Relaxed structures: P63mc GaN(11-20) on I4/mmm Rb2HgO2(101)

3 cells of GaN(11-20) on 3 of Rb2HgO2(101), with [1-10-1] along [1-1-1]; the film is strained by +4.5% and +1.6% in the plane and −1.5% along its normal. The learned potential PET-MAD placed the film on the substrate, for up to three pairs of terminations. DFT then relaxed up to 6 Å on each side of the interface, with the rest of the substrate held and the rest of the film rigid, and the same atoms of each slab alone.

The interface (72 Ga, 15 Hg, 72 N, 30 O and 30 Rb atoms), relaxed in r2SCAN+rVV10:
219
Lattice="2.0436 7.4183 0 -12.2615 0 0 0 0 50.4" pbc="T T F"
Rb -8.18 0.159 6.704
Rb -4.092 0.159 6.704
Rb -0.005 0.159 6.704
O -8.172 2.613 7.634
O -4.085 2.613 7.634
O 0.002 2.613 7.634
Hg -8.175 4.538 7.912
Hg -4.087 4.538 7.912
Hg 0 4.538 7.912
O -8.181 6.493 8.269
O -4.094 6.493 8.269
O -0.007 6.493 8.269
Rb -10.219 1.712 9.328
Rb -6.132 1.712 9.328
Rb -2.045 1.712 9.328
Rb -10.219 6.256 10.55
Rb -6.132 6.256 10.55
Rb -2.045 6.256 10.55
O -8.177 1.475 11.403
O -4.09 1.475 11.403
O -0.003 1.475 11.403
Hg -8.174 3.378 11.898
Hg -4.087 3.378 11.898
Hg 0 3.378 11.898
O -8.174 5.285 12.444
O -4.087 5.285 12.444
O 0 5.285 12.444
Rb -10.218 0.521 13.205
Rb -6.131 0.521 13.205
Rb -2.044 0.521 13.205
Rb -10.218 5.109 14.52
Rb -6.131 5.109 14.52
Rb -2.044 5.109 14.52
O -8.174 0.345 15.28
O -4.087 0.345 15.28
O 0 0.345 15.28
Hg -8.174 2.252 15.827
Hg -4.087 2.252 15.827
Hg 0 2.252 15.827
O -8.174 4.159 16.373
O -4.087 4.159 16.373
O 0 4.159 16.373
Rb -8.174 6.813 17.134
Rb -4.087 6.813 17.134
Rb 0 6.813 17.134
Rb -10.218 3.983 18.449
Rb -6.131 3.983 18.449
Rb -2.044 3.983 18.449
O -10.218 6.637 19.209
O -6.131 6.637 19.209
O -2.044 6.637 19.209
Hg -8.174 1.126 19.756
Hg -4.087 1.126 19.756
Hg 0 1.126 19.756
O -4.134 2.993 20.307
O 0.093 3.001 20.349
O -8.131 3 20.37
Rb -0.116 5.664 20.884
Rb -4.111 5.593 20.957
Rb -8.125 5.807 21.076
Rb -10.11 2.811 22.282
Rb -6.008 2.683 22.471
O -2.169 5.19 22.899
O -6.05 5.61 22.974
Rb -1.879 2.546 23.273
O -9.527 6.619 23.284
Hg -2.304 6.976 23.679
Hg -6.029 7.414 23.784
Rb 0.465 5.514 24.155
Hg -11.459 0.866 24.39
O -4.259 1.339 24.486
Rb -8.122 4.534 24.546
O -7.995 1.835 24.599
O 0.696 2.869 24.813
Rb -4.387 4.556 24.809
Ga -4.135 1.469 26.431
Ga -7.273 1.608 26.39
N -2.348 2.158 26.518
N -5.67 2.609 26.529
Ga 0.693 3.66 26.534
N -5.083 7.078 26.49
N -9.907 4.615 26.597
N -0.784 4.95 26.558
N -8.358 7.406 26.59
Ga -2.29 3.961 26.902
Ga -9.911 6.415 26.918
Ga -6.771 6.457 26.894
N -4.236 0.096 27.936
Ga -1.277 1.607 28.028
N -8.454 2.132 27.981
Ga -0.711 6.191 28.006
Ga -3.948 6.597 27.992
Ga -10.237 1.264 28.06
N 0.514 2.49 28.073
Ga -5.484 3.688 28.053
Ga -8.77 4.054 28.053
N -3.688 4.642 28.056
N -6.984 4.993 28.094
N 1.053 7.109 28.106
N -10.369 0.063 29.649
Ga -4.107 1.23 29.574
Ga -7.385 1.626 29.584
N -2.33 2.159 29.633
N -5.604 2.535 29.64
Ga 0.646 3.709 29.622
N -0.847 5.025 29.629
N -5.043 7.094 29.607
Ga -2.631 4.111 29.68
N -9.823 4.618 29.651
Ga -6.825 6.178 29.692
Ga -10.112 6.569 29.705
N -4.244 0.072 31.166
Ga -10.235 1.243 31.198
Ga -1.268 1.64 31.191
N -8.452 2.147 31.173
N 0.521 2.538 31.192
Ga -5.468 3.691 31.196
Ga -8.758 4.089 31.2
N -3.704 4.638 31.207
N -6.968 4.993 31.211
Ga -0.712 6.18 31.191
Ga -3.987 6.592 31.183
N 1.064 7.108 31.213
N -10.376 0.065 32.757
Ga -4.109 1.231 32.757
Ga -7.394 1.631 32.758
N -2.33 2.154 32.758
N -5.607 2.538 32.757
Ga 0.66 3.704 32.757
Ga -2.626 4.104 32.758
N -9.823 4.627 32.758
N -0.839 5.011 32.757
Ga -6.833 6.177 32.757
Ga -10.119 6.577 32.758
N -5.054 7.1 32.758
N -4.245 0.065 34.325
Ga -10.239 1.231 34.325
Ga -1.263 1.631 34.326
N -8.46 2.154 34.327
N 0.524 2.538 34.325
Ga -5.471 3.704 34.325
Ga -8.757 4.104 34.326
N -3.692 4.627 34.327
N -6.97 5.011 34.325
Ga -0.703 6.177 34.325
Ga -3.988 6.577 34.326
N 1.076 7.1 34.327
N -10.376 0.065 35.893
Ga -4.109 1.231 35.893
Ga -7.394 1.631 35.895
N -2.33 2.154 35.895
N -5.607 2.538 35.893
Ga 0.66 3.704 35.893
Ga -2.626 4.104 35.895
N -9.823 4.627 35.895
N -0.839 5.011 35.893
Ga -6.833 6.177 35.893
Ga -10.119 6.577 35.895
N -5.054 7.1 35.895
N -4.245 0.065 37.461
Ga -10.239 1.231 37.462
Ga -1.263 1.631 37.463
N -8.46 2.154 37.463
N 0.524 2.538 37.461
Ga -5.471 3.704 37.462
Ga -8.757 4.104 37.463
N -3.692 4.627 37.463
N -6.97 5.011 37.461
Ga -0.703 6.177 37.462
Ga -3.988 6.577 37.463
N 1.076 7.1 37.463
N -10.376 0.065 39.029
Ga -4.109 1.231 39.03
Ga -7.394 1.631 39.031
N -2.33 2.154 39.031
N -5.607 2.538 39.029
Ga 0.66 3.704 39.03
Ga -2.626 4.104 39.031
N -9.823 4.627 39.031
N -0.839 5.011 39.029
Ga -6.833 6.177 39.03
Ga -10.119 6.577 39.031
N -5.054 7.1 39.031
N -4.241 0.076 40.597
Ga -10.238 1.238 40.571
Ga -1.253 1.629 40.57
N -8.454 2.148 40.597
N 0.527 2.549 40.597
Ga -5.469 3.711 40.571
Ga -8.747 4.102 40.57
N -3.686 4.621 40.597
N -6.966 5.022 40.597
Ga -0.701 6.184 40.571
Ga -3.978 6.575 40.57
N 1.083 7.094 40.597
N -10.383 0.053 42.178
Ga -4.117 1.252 42.208
Ga -7.391 1.612 42.215
N -2.333 2.156 42.183
N -5.614 2.526 42.178
Ga 0.652 3.725 42.208
Ga -2.623 4.085 42.215
N -9.826 4.629 42.183
N -0.846 4.999 42.178
Ga -6.841 6.198 42.208
Ga -10.116 6.558 42.215
N -5.057 7.102 42.183
Ga -10.229 1.47 43.476
Ga -1.043 1.513 43.475
Ga -5.461 3.943 43.476
Ga -8.536 3.986 43.475
Ga -0.692 6.416 43.476
Ga -3.768 6.459 43.475
N -4.27 0.029 43.683
N -8.526 2.143 43.683
N 0.499 2.502 43.683
N -3.758 4.615 43.683
N -6.995 4.975 43.683
N 1.011 7.088 43.683

The strained slab of P63mc GaN(11-20) alone (72 Ga and 72 N atoms), relaxed in r2SCAN+rVV10:
144
Lattice="2.0436 7.4183 0 -12.2615 0 0 0 0 30.24" pbc="T T F"
N -10.382 0.012 6.552
N -2.379 2.135 6.552
N -5.614 2.485 6.552
N -9.873 4.608 6.552
N -0.845 4.957 6.552
N -5.104 7.08 6.552
Ga -7.16 1.505 6.752
Ga -4.08 1.454 6.753
Ga 0.689 3.927 6.753
Ga -2.392 3.978 6.752
Ga -6.804 6.4 6.752
Ga -9.885 6.45 6.752
Ga -10.232 1.235 8.021
Ga -1.247 1.6 8.016
Ga -5.464 3.708 8.021
Ga -8.741 4.073 8.016
Ga -0.696 6.181 8.021
Ga -3.972 6.545 8.016
N -4.237 0.036 8.056
N -8.452 2.144 8.052
N 0.532 2.509 8.056
N -3.683 4.617 8.052
N -6.962 4.981 8.056
N 1.085 7.09 8.052
N -10.358 0.062 9.64
N -2.309 2.137 9.64
N -5.589 2.534 9.64
N -9.802 4.61 9.64
N -0.821 5.007 9.64
N -5.033 7.083 9.64
Ga -4.094 1.222 9.657
Ga -7.373 1.617 9.658
Ga 0.675 3.695 9.657
Ga -2.604 4.09 9.658
Ga -6.818 6.168 9.657
Ga -10.097 6.563 9.658
N -4.229 0.047 11.204
Ga -10.222 1.219 11.198
Ga -1.249 1.62 11.198
N -8.447 2.145 11.203
N 0.539 2.52 11.203
Ga -5.454 3.692 11.198
Ga -8.742 4.093 11.198
N -3.678 4.617 11.203
N -6.954 4.993 11.203
Ga -0.685 6.164 11.198
Ga -3.974 6.565 11.198
N 1.09 7.09 11.203
N -10.36 0.052 12.765
Ga -4.093 1.219 12.765
Ga -7.378 1.619 12.766
N -2.313 2.142 12.766
N -5.591 2.525 12.765
Ga 0.676 3.692 12.765
Ga -2.61 4.092 12.766
N -9.807 4.615 12.766
N -0.823 4.998 12.765
Ga -6.817 6.164 12.765
Ga -10.103 6.564 12.766
N -5.038 7.087 12.766
N -4.229 0.052 14.333
Ga -10.223 1.219 14.333
Ga -1.247 1.619 14.334
N -8.444 2.142 14.334
N 0.54 2.525 14.333
Ga -5.455 3.692 14.333
Ga -8.74 4.092 14.334
N -3.676 4.615 14.334
N -6.954 4.998 14.333
Ga -0.686 6.164 14.333
Ga -3.972 6.564 14.334
N 1.093 7.087 14.334
N -10.36 0.052 15.901
Ga -4.093 1.219 15.901
Ga -7.378 1.619 15.902
N -2.313 2.142 15.902
N -5.591 2.525 15.901
Ga 0.676 3.692 15.901
Ga -2.61 4.092 15.902
N -9.807 4.615 15.902
N -0.823 4.998 15.901
Ga -6.817 6.164 15.901
Ga -10.103 6.564 15.902
N -5.038 7.087 15.902
N -4.229 0.052 17.469
Ga -10.223 1.219 17.469
Ga -1.247 1.619 17.47
N -8.444 2.142 17.47
N 0.54 2.525 17.469
Ga -5.455 3.692 17.469
Ga -8.74 4.092 17.47
N -3.676 4.615 17.47
N -6.954 4.998 17.469
Ga -0.686 6.164 17.469
Ga -3.972 6.564 17.47
N 1.093 7.087 17.47
N -10.36 0.052 19.037
Ga -4.093 1.219 19.037
Ga -7.378 1.619 19.038
N -2.313 2.142 19.038
N -5.591 2.525 19.037
Ga 0.676 3.692 19.037
Ga -2.61 4.092 19.038
N -9.807 4.615 19.038
N -0.823 4.998 19.037
Ga -6.817 6.164 19.037
Ga -10.103 6.564 19.038
N -5.038 7.087 19.038
N -4.225 0.064 20.604
Ga -10.222 1.226 20.578
Ga -1.237 1.617 20.578
N -8.438 2.136 20.604
N 0.543 2.537 20.604
Ga -5.453 3.699 20.578
Ga -8.73 4.09 20.578
N -3.67 4.609 20.604
N -6.95 5.009 20.604
Ga -0.685 6.171 20.578
Ga -3.962 6.563 20.578
N 1.099 7.082 20.604
N -10.367 0.041 22.185
Ga -4.101 1.24 22.216
Ga -7.375 1.6 22.222
N -2.316 2.144 22.19
N -5.598 2.513 22.185
Ga 0.668 3.713 22.216
Ga -2.607 4.073 22.222
N -9.809 4.617 22.19
N -0.83 4.986 22.185
Ga -6.825 6.185 22.216
Ga -10.1 6.545 22.222
N -5.041 7.089 22.19
Ga -10.213 1.458 23.483
Ga -1.027 1.501 23.483
Ga -5.445 3.931 23.483
Ga -8.52 3.973 23.483
Ga -3.751 6.446 23.483
Ga -0.676 6.404 23.483
N -4.254 0.017 23.691
N -8.51 2.13 23.69
N 0.515 2.49 23.691
N -3.742 4.603 23.69
N -6.979 4.963 23.691
N 1.027 7.076 23.69
